Relaxed crystal structures

Cs2Zn3Te4 (Ibam), relaxed in r2SCAN:
{"group": "Ibam", "cell": {"a": 6.449, "b": 12.737, "c": 15.408}, "sites": [["Cs", "8j", 0.2307, 0.1222, 0], ["Zn", "8g", 0, 0.231, 0.25], ["Zn", "4b", 0.5, 0, 0.25], ["Te", "16k", 0.2255, 0.369, 0.152]]}

Zn4As2Br3 (Pa-3), relaxed in r2SCAN:
{"group": "Pa-3", "cell": {"a": 11.966}, "sites": [["Zn", "24d", 0.0342, 0.9827, 0.2461], ["Zn", "8c", 0.2219, 0.2219, 0.2219], ["As", "8c", 0.107, 0.107, 0.107], ["As", "8c", 0.4416, 0.4416, 0.4416], ["Br", "24d", 0.1764, 0.4251, 0.2682]]}

CdZn2As2 (I41/acd), relaxed in r2SCAN:
{"group": "I4_1/acd", "origin": 2, "cell": {"a": 11.986, "c": 24.536}, "sites": [["Zn", "32g", 0.1382, 0.3623, 0.0485], ["Zn", "32g", 0.1181, 0.6428, 0.0736], ["Cd", "32g", 0.1123, 0.0991, 0.064], ["As", "32g", 0.2524, 0.2725, 0.119], ["As", "16d", 0, 0.25, 0.9942], ["As", "16e", 0.7494, 0, 0.25]]}

PbZnO2 (Pbca), relaxed in r2SCAN:
{"group": "Pbca", "cell": {"a": 5.497, "b": 11.098, "c": 16.006}, "sites": [["Pb", "8c", 0.767, -0.0069, 0.0666], ["Pb", "8c", 0.7035, 0.2455, 0.1813], ["Zn", "8c", 0.265, -0.0024, 0.1902], ["Zn", "8c", 0.2457, 0.2632, 0.0624], ["O", "8c", 0.5976, 0.3072, 0.0365], ["O", "8c", 0.0942, 0.4169, 0.0926], ["O", "8c", 0.4215, 0.9411, 0.2959], ["O", "8c", 0.3135, 0.1721, 0.1672]]}

Cs4Zn7Ga3Sb13 (R3c), relaxed in r2SCAN:
{"group": "R3c", "cell": {"a": 16.592, "c": 20.371}, "sites": [["Cs", "6a", 0, 0, 0], ["Cs", "18b", 0.0037, 0.2507, 0.2495], ["Zn", "18b", -0.0009, 0.7483, 0.2473], ["Zn", "6a", 0, 0, 0.1765], ["Zn", "18b", 0.2502, 0.1272, 0.9404], ["Ga", "18b", 0.7421, 0.8713, 0.0645], ["Sb", "6a", 0, 0, 0.8076], ["Sb", "18b", 0.8568, 0.0193, 0.1423], ["Sb", "18b", 0.1512, 0.9829, 0.8601], ["Sb", "18b", 0.9403, 0.1841, 0.0603], ["Sb", "18b", 0.0604, 0.816, 0.9404]]}

MgCdZnAs2 (I41/acd), relaxed in r2SCAN:
{"group": "I4_1/acd", "origin": 2, "cell": {"a": 12.197, "c": 24.859}, "sites": [["Zn", "32g", 0.1375, 0.3682, 0.0511], ["Cd", "32g", 0.1139, 0.6404, 0.0755], ["Mg", "32g", 0.1211, 0.113, 0.0608], ["As", "32g", 0.2318, 0.2619, 0.1219], ["As", "16d", 0, 0.25, 0.0005], ["As", "16e", 0.7502, 0, 0.25]]}

MgHgZnP2 (I41/acd), relaxed in r2SCAN:
{"group": "I4_1/acd", "origin": 2, "cell": {"a": 11.853, "c": 24.23}, "sites": [["Zn", "32g", 0.1426, 0.3627, 0.0505], ["Hg", "32g", 0.1065, 0.6441, 0.0776], ["Mg", "32g", 0.1244, 0.1059, 0.0594], ["P", "32g", 0.2323, 0.2581, 0.1216], ["P", "16d", 0, 0.25, 0.0034], ["P", "16e", 0.7594, 0, 0.25]]}

Mg4HgCd3Zn4As8 (I41), relaxed in r2SCAN:
{"group": "I4_1", "cell": {"a": 12.209, "c": 24.885}, "sites": [["Zn", "8b", 0.137, 0.1195, 0.0497], ["Zn", "8b", 0.3607, 0.1157, 0.9486], ["Zn", "8b", 0.858, 0.3871, 0.9518], ["Zn", "8b", 0.6324, 0.3794, 0.0511], ["Hg", "8b", 0.1071, 0.4005, 0.085], ["Cd", "8b", 0.3839, 0.387, 0.9253], ["Cd", "8b", 0.8798, 0.1128, 0.9256], ["Cd", "8b", 0.6105, 0.1096, 0.0763], ["Mg", "8b", 0.1234, 0.8649, 0.0593], ["Mg", "8b", 0.3821, 0.8603, 0.9387], ["Mg", "8b", 0.8812, 0.6401, 0.941], ["Mg", "8b", 0.6261, 0.6358, 0.0608], ["As", "8b", 0.2332, 0.0119, 0.12], ["As", "8b", 0.2717, 0.0104, 0.8762], ["As", "8b", 0.7705, 0.4904, 0.8779], ["As", "8b", 0.7294, 0.4833, 0.1221], ["As", "4a", 0, 0, -0.0014], ["As", "4a", 0, 0, 0.2485], ["As", "4a", 0, 0, 0.4997], ["As", "4a", 0, 0, 0.7506], ["As", "8b", 0.7527, 0.7527, 0.2485], ["As", "8b", 0.2492, 0.7483, 0.7496]]}

Mg2HgCdZn2As4 (I41cd), relaxed in r2SCAN:
{"group": "I4_1cd", "cell": {"a": 12.221, "c": 24.903}, "sites": [["Zn", "16b", 0.1322, 0.1213, 0.0497], ["Zn", "16b", 0.3576, 0.1103, 0.9515], ["Hg", "16b", 0.105, 0.3988, 0.0861], ["Cd", "16b", 0.3781, 0.3845, 0.926], ["Mg", "16b", 0.1279, 0.8656, 0.0594], ["Mg", "16b", 0.3847, 0.8574, 0.9411], ["As", "16b", 0.2307, 0.0164, 0.1204], ["As", "16b", 0.2743, 0.0085, 0.8763], ["As", "8a", 0, 0, 0.9979], ["As", "8a", 0, 0, 0.2503], ["As", "16b", 0.7536, 0.7511, 0.2483]]}

Mg4HgCd3Zn4As8 (C2/c), relaxed in r2SCAN:
{"group": "I2/a", "cell": {"a": 12.234, "b": 12.183, "c": 24.894, "beta": 90.63}, "sites": [["Zn", "8f", 0.141, 0.3652, 0.0497], ["Zn", "8f", 0.3648, 0.6317, 0.5523], ["Zn", "8f", 0.8787, 0.8892, 0.2982], ["Zn", "8f", 0.6154, 0.1142, 0.8017], ["Cd", "8f", 0.1156, 0.6382, 0.0743], ["Cd", "8f", 0.3836, 0.3609, 0.5751], ["Hg", "8f", 0.5956, 0.8541, 0.3337], ["Cd", "8f", 0.8868, 0.1362, 0.8252], ["Mg", "8f", 0.1216, 0.1096, 0.0608], ["Mg", "8f", 0.3804, 0.8864, 0.5608], ["Mg", "8f", 0.1376, 0.8753, 0.311], ["Mg", "8f", 0.3625, 0.1284, 0.8085], ["As", "8f", 0.2299, 0.2616, 0.123], ["As", "8f", 0.2688, 0.7403, 0.6213], ["As", "8f", 0.9841, 0.9794, 0.3715], ["As", "8f", 0.5106, 0.0181, 0.8722], ["As", "8f", 0.0012, 0.2494, 0.0003], ["As", "8f", -0.0016, 0.7523, 0.2505], ["As", "8f", 0.7527, 0.0064, 0.2479], ["As", "4e", 0.25, 0.5023, 0.5], ["As", "4e", 0.25, 0.4998, 0]]}
